Relaxed structures from a DFT study of these cases:
- interstitial Ar in Mo (Im-3m)
- a neutral Mo vacancy in Mo (Im-3m)
- Ar trapped at a vacancy in Mo (Im-3m)
- Ar migration by the interstitial mechanism in Mo (Im-3m)

They can include metastable forms, forms that only their symmetry keeps from distorting, and reference structures, such as a clean host or a free molecule. Many lattices were held, and may come from another functional. Learned potentials proposed many of the starting structures, and made any amorphous part.

A supercell (1 Ar and 108 Mo atoms), relaxed in r2SCAN:
109
Lattice="0 -9.4642 -9.4642 9.4642 -9.4642 0 -9.4642 -9.4642 0" pbc="T T T"
Ar -0.011 -26.811 -8.677
Mo -1.605 -23.641 -7.869
Mo 1.604 -23.64 -7.87
Mo -4.716 -20.509 -7.881
Mo -1.575 -20.497 -7.886
Mo 1.574 -20.497 -7.886
Mo 4.715 -20.509 -7.882
Mo -4.643 -17.351 -7.879
Mo -1.563 -17.351 -7.883
Mo 1.563 -17.351 -7.883
Mo 4.642 -17.351 -7.88
Mo -4.716 -14.193 -7.882
Mo -1.575 -14.204 -7.886
Mo 1.574 -14.204 -7.886
Mo 4.715 -14.193 -7.882
Mo -1.605 -11.06 -7.869
Mo 1.604 -11.061 -7.87
Mo -7.501 -17.352 -7.679
Mo 7.49 -17.351 -7.667
Mo -0.001 -22.079 -6.323
Mo -3.138 -18.935 -6.305
Mo 0 -18.929 -6.318
Mo 3.137 -18.935 -6.305
Mo -3.139 -15.767 -6.305
Mo 0 -15.772 -6.318
Mo 3.137 -15.767 -6.305
Mo -6.243 -15.738 -6.255
Mo 6.239 -15.734 -6.251
Mo -6.308 -12.623 -6.315
Mo -3.157 -12.616 -6.315
Mo 0 -12.623 -6.323
Mo 3.156 -12.615 -6.315
Mo 6.307 -12.621 -6.314
Mo -3.225 -9.503 -6.251
Mo 0 -9.495 -6.255
Mo 3.222 -9.5 -6.255
Mo 0 -6.278 -6.255
Mo -1.576 -20.516 -4.74
Mo 1.575 -20.516 -4.74
Mo -4.703 -17.351 -4.706
Mo -1.569 -17.351 -4.74
Mo 1.569 -17.351 -4.74
Mo 4.702 -17.351 -4.705
Mo -7.888 -14.203 -4.728
Mo -4.72 -14.184 -4.716
Mo -1.576 -14.186 -4.74
Mo 1.575 -14.185 -4.74
Mo 4.718 -14.182 -4.715
Mo 7.887 -14.202 -4.727
Mo -4.746 -11.055 -4.715
Mo 4.745 -11.054 -4.716
Mo -1.577 -11.035 -4.727
Mo 1.577 -11.034 -4.728
Mo -1.586 -7.887 -4.688
Mo 1.585 -7.887 -4.69
Mo -3.15 -18.929 -3.16
Mo 0 -18.934 -3.196
Mo 3.149 -18.929 -3.16
Mo -3.15 -15.772 -3.16
Mo 0 -15.767 -3.197
Mo 3.149 -15.772 -3.16
Mo -6.299 -12.634 -3.172
Mo -3.166 -12.604 -3.172
Mo 0 -12.59 -3.176
Mo 3.166 -12.604 -3.172
Mo 6.299 -12.633 -3.171
Mo 0 -3.183 -3.175
Mo -3.166 -9.461 -3.145
Mo 0 -9.454 -3.148
Mo 3.165 -9.461 -3.146
Mo -3.166 -6.311 -3.145
Mo 0 -6.319 -3.148
Mo 3.165 -6.312 -3.146
Mo -1.614 -17.351 -1.634
Mo 1.614 -17.351 -1.633
Mo -4.732 -14.195 -1.571
Mo 4.732 -14.194 -1.57
Mo -1.619 -14.127 -1.632
Mo 1.62 -14.126 -1.632
Mo -7.846 -11.111 -1.632
Mo 7.846 -11.109 -1.63
Mo -4.732 -11.043 -1.571
Mo -1.583 -11.025 -1.582
Mo 1.583 -11.024 -1.582
Mo 4.733 -11.042 -1.571
Mo -4.725 -7.886 -1.567
Mo -1.578 -7.886 -1.568
Mo 1.577 -7.886 -1.569
Mo 4.725 -7.886 -1.567
Mo -1.583 -4.748 -1.582
Mo 1.583 -4.748 -1.582
Mo 0.002 -15.382 -0.222
Mo 0.003 -0.388 -0.219
Mo -3.174 -15.746 -0.015
Mo 3.174 -15.747 -0.015
Mo -3.159 -12.603 -0.003
Mo 3.158 -12.603 -0.004
Mo 0 -12.534 -0.004
Mo -6.287 -9.491 -0.016
Mo -3.149 -9.462 -0.002
Mo 3.149 -9.463 -0.002
Mo 6.29 -9.491 -0.015
Mo 0 -9.449 -0.004
Mo -3.149 -6.311 -0.002
Mo 0 -6.323 -0.004
Mo 3.149 -6.311 -0.003
Mo -3.158 -3.17 -0.003
Mo 0 -3.239 -0.004
Mo 3.158 -3.17 -0.004

A supercell (107 Mo atoms), relaxed in r2SCAN:
107
Lattice="0 -9.4642 -9.4642 9.4642 -9.4642 0 -9.4642 -9.4642 0" pbc="T T T"
Mo -1.578 -23.662 -7.887
Mo 1.577 -23.662 -7.887
Mo -4.731 -20.505 -7.887
Mo -1.579 -20.507 -7.886
Mo 1.578 -20.507 -7.886
Mo 4.73 -20.505 -7.887
Mo -7.896 -17.364 -7.896
Mo -4.732 -17.351 -7.887
Mo 4.73 -17.351 -7.887
Mo 7.895 -17.364 -7.896
Mo -1.579 -17.349 -7.886
Mo 1.578 -17.349 -7.886
Mo -4.733 -14.196 -7.892
Mo -1.578 -14.194 -7.887
Mo 1.577 -14.194 -7.887
Mo 4.731 -14.196 -7.892
Mo -1.569 -11.028 -7.896
Mo 1.568 -11.028 -7.896
Mo -0.001 -22.085 -6.307
Mo -3.157 -18.928 -6.308
Mo -0.001 -18.928 -6.301
Mo 3.155 -18.928 -6.308
Mo -6.323 -15.784 -6.322
Mo -3.162 -15.766 -6.303
Mo -0.001 -15.771 -6.307
Mo 3.16 -15.766 -6.303
Mo 6.321 -15.784 -6.322
Mo -6.304 -12.626 -6.303
Mo -3.143 -12.608 -6.322
Mo -0.001 -12.612 -6.316
Mo 3.142 -12.608 -6.322
Mo 6.302 -12.626 -6.303
Mo -3.151 -9.464 -6.315
Mo -0.001 -9.464 -6.343
Mo 3.149 -9.464 -6.315
Mo -0.001 -6.316 -6.316
Mo -1.578 -20.505 -4.734
Mo 1.576 -20.505 -4.734
Mo -4.733 -17.356 -4.732
Mo -1.578 -17.351 -4.733
Mo 1.576 -17.351 -4.734
Mo 4.731 -17.356 -4.732
Mo -7.892 -14.196 -4.732
Mo -4.733 -14.196 -4.732
Mo -1.573 -14.196 -4.732
Mo 1.572 -14.196 -4.732
Mo 4.731 -14.196 -4.732
Mo 7.891 -14.196 -4.732
Mo -4.733 -11.036 -4.732
Mo -1.578 -11.041 -4.731
Mo 1.576 -11.041 -4.731
Mo 4.731 -11.036 -4.732
Mo -1.578 -7.887 -4.731
Mo 1.576 -7.887 -4.731
Mo -6.304 -15.766 -3.161
Mo 6.302 -15.766 -3.161
Mo -3.162 -12.626 -3.161
Mo -0.001 -12.621 -3.158
Mo 3.16 -12.626 -3.161
Mo -3.157 -9.464 -3.156
Mo -0.001 -9.464 -3.164
Mo 3.155 -9.464 -3.156
Mo -0.001 -6.307 -3.158
Mo -0.001 -18.928 -3.122
Mo -3.143 -15.784 -3.143
Mo -0.001 -15.781 -3.149
Mo 3.142 -15.784 -3.143
Mo -6.322 -12.608 -3.143
Mo 6.321 -12.608 -3.143
Mo 9.463 -12.612 -3.149
Mo -6.315 -9.464 -3.15
Mo 6.314 -9.464 -3.15
Mo -1.569 -17.364 -1.569
Mo 1.568 -17.364 -1.569
Mo -4.733 -14.196 -1.573
Mo -1.578 -14.198 -1.577
Mo 1.577 -14.198 -1.577
Mo 4.731 -14.196 -1.573
Mo -7.897 -11.028 -1.569
Mo -4.732 -11.041 -1.577
Mo -1.579 -11.043 -1.578
Mo 1.577 -11.043 -1.579
Mo 4.73 -11.041 -1.577
Mo 7.895 -11.028 -1.569
Mo -4.731 -7.887 -1.577
Mo -1.579 -7.885 -1.578
Mo 1.578 -7.885 -1.578
Mo 4.73 -7.887 -1.577
Mo -1.578 -4.73 -1.577
Mo 1.577 -4.73 -1.577
Mo -0.001 -15.806 0
Mo -3.158 -12.621 0
Mo -0.001 -12.627 0
Mo 3.157 -12.621 0
Mo 6.315 -12.612 0
Mo -6.343 -9.464 0
Mo -3.165 -9.464 0
Mo -0.001 -9.464 0
Mo 3.163 -9.464 0
Mo 6.342 -9.464 0
Mo -6.316 -6.316 0
Mo -3.158 -6.307 0
Mo -0.001 -6.301 0
Mo 3.157 -6.307 0
Mo 6.315 -6.316 0
Mo -0.001 -3.122 0
Mo 3.148 -3.147 0

A supercell (1 Ar and 107 Mo atoms), relaxed in r2SCAN:
108
Lattice="0 -9.4642 -9.4642 9.4642 -9.4642 0 -9.4642 -9.4642 0" pbc="T T T"
Ar 0 -9.464 -9.461
Mo -1.582 -23.65 -7.883
Mo 1.581 -23.65 -7.883
Mo -4.718 -20.509 -7.884
Mo -1.578 -20.506 -7.887
Mo 1.578 -20.506 -7.887
Mo 4.718 -20.509 -7.884
Mo -1.578 -17.351 -7.887
Mo 1.578 -17.351 -7.887
Mo -7.86 -17.325 -7.86
Mo -4.718 -17.347 -7.884
Mo 4.718 -17.347 -7.884
Mo 7.86 -17.325 -7.86
Mo -4.732 -14.196 -7.894
Mo -1.582 -14.207 -7.883
Mo 1.581 -14.207 -7.883
Mo 4.732 -14.196 -7.894
Mo -1.605 -11.068 -7.859
Mo 1.605 -11.068 -7.859
Mo 0 -22.084 -6.31
Mo -3.156 -18.928 -6.308
Mo 0 -18.928 -6.316
Mo 3.156 -18.928 -6.308
Mo -6.321 -15.786 -6.321
Mo -3.164 -15.763 -6.3
Mo 0 -15.773 -6.31
Mo 3.164 -15.763 -6.3
Mo 6.321 -15.786 -6.321
Mo -6.3 -12.629 -6.3
Mo -3.143 -12.607 -6.321
Mo 0 -12.62 -6.307
Mo 3.143 -12.607 -6.321
Mo 6.3 -12.629 -6.3
Mo -3.155 -9.464 -6.31
Mo 0 -9.464 -6.25
Mo 3.155 -9.464 -6.309
Mo 0 -6.309 -6.307
Mo -1.581 -20.509 -4.747
Mo 1.58 -20.509 -4.746
Mo -4.732 -17.358 -4.732
Mo 4.732 -17.358 -4.732
Mo -1.581 -17.347 -4.747
Mo 1.58 -17.347 -4.746
Mo -7.894 -14.196 -4.732
Mo -4.732 -14.196 -4.732
Mo -1.571 -14.196 -4.732
Mo 1.57 -14.196 -4.732
Mo 4.732 -14.196 -4.732
Mo 7.894 -14.196 -4.732
Mo -4.732 -11.034 -4.732
Mo -1.581 -11.045 -4.718
Mo 1.58 -11.045 -4.718
Mo 4.732 -11.034 -4.732
Mo -1.581 -7.883 -4.718
Mo 1.58 -7.883 -4.718
Mo 0 -22.084 -3.157
Mo 0 -18.928 -3.212
Mo -6.3 -15.763 -3.164
Mo 0 -15.773 -3.157
Mo 6.3 -15.763 -3.164
Mo -3.164 -12.629 -3.164
Mo 0 -12.62 -3.154
Mo 3.164 -12.629 -3.164
Mo -6.31 -9.464 -3.155
Mo -3.156 -9.464 -3.156
Mo 3.156 -9.464 -3.156
Mo 6.31 -9.464 -3.155
Mo 0 -6.309 -3.154
Mo -3.143 -15.786 -3.143
Mo 3.143 -15.786 -3.143
Mo -6.321 -12.607 -3.143
Mo 6.321 -12.607 -3.143
Mo 0 -9.464 -3.148
Mo -1.605 -17.324 -1.605
Mo 1.604 -17.325 -1.605
Mo -4.732 -14.196 -1.571
Mo -1.582 -14.185 -1.582
Mo 1.581 -14.186 -1.581
Mo 4.732 -14.196 -1.571
Mo -7.859 -11.068 -1.605
Mo 7.859 -11.068 -1.605
Mo -4.718 -11.045 -1.58
Mo -1.578 -11.042 -1.578
Mo 1.578 -11.042 -1.578
Mo 4.718 -11.045 -1.581
Mo -4.718 -7.883 -1.581
Mo -1.578 -7.886 -1.578
Mo 1.578 -7.886 -1.578
Mo 4.718 -7.883 -1.581
Mo -1.582 -4.743 -1.581
Mo 1.581 -4.743 -1.582
Mo 0 -15.718 0
Mo -3.154 -12.619 0
Mo 0 -12.611 0
Mo 3.154 -12.62 0
Mo 6.307 -12.62 0
Mo -6.252 -9.464 0
Mo -3.148 -9.464 0
Mo 0 -9.464 0
Mo 3.148 -9.464 0
Mo 6.252 -9.464 0
Mo -6.307 -6.309 0
Mo -3.154 -6.309 0
Mo 0 -6.317 0
Mo 3.154 -6.309 0
Mo 6.307 -6.309 0
Mo 0 -3.211 0
Mo 3.157 -3.155 0
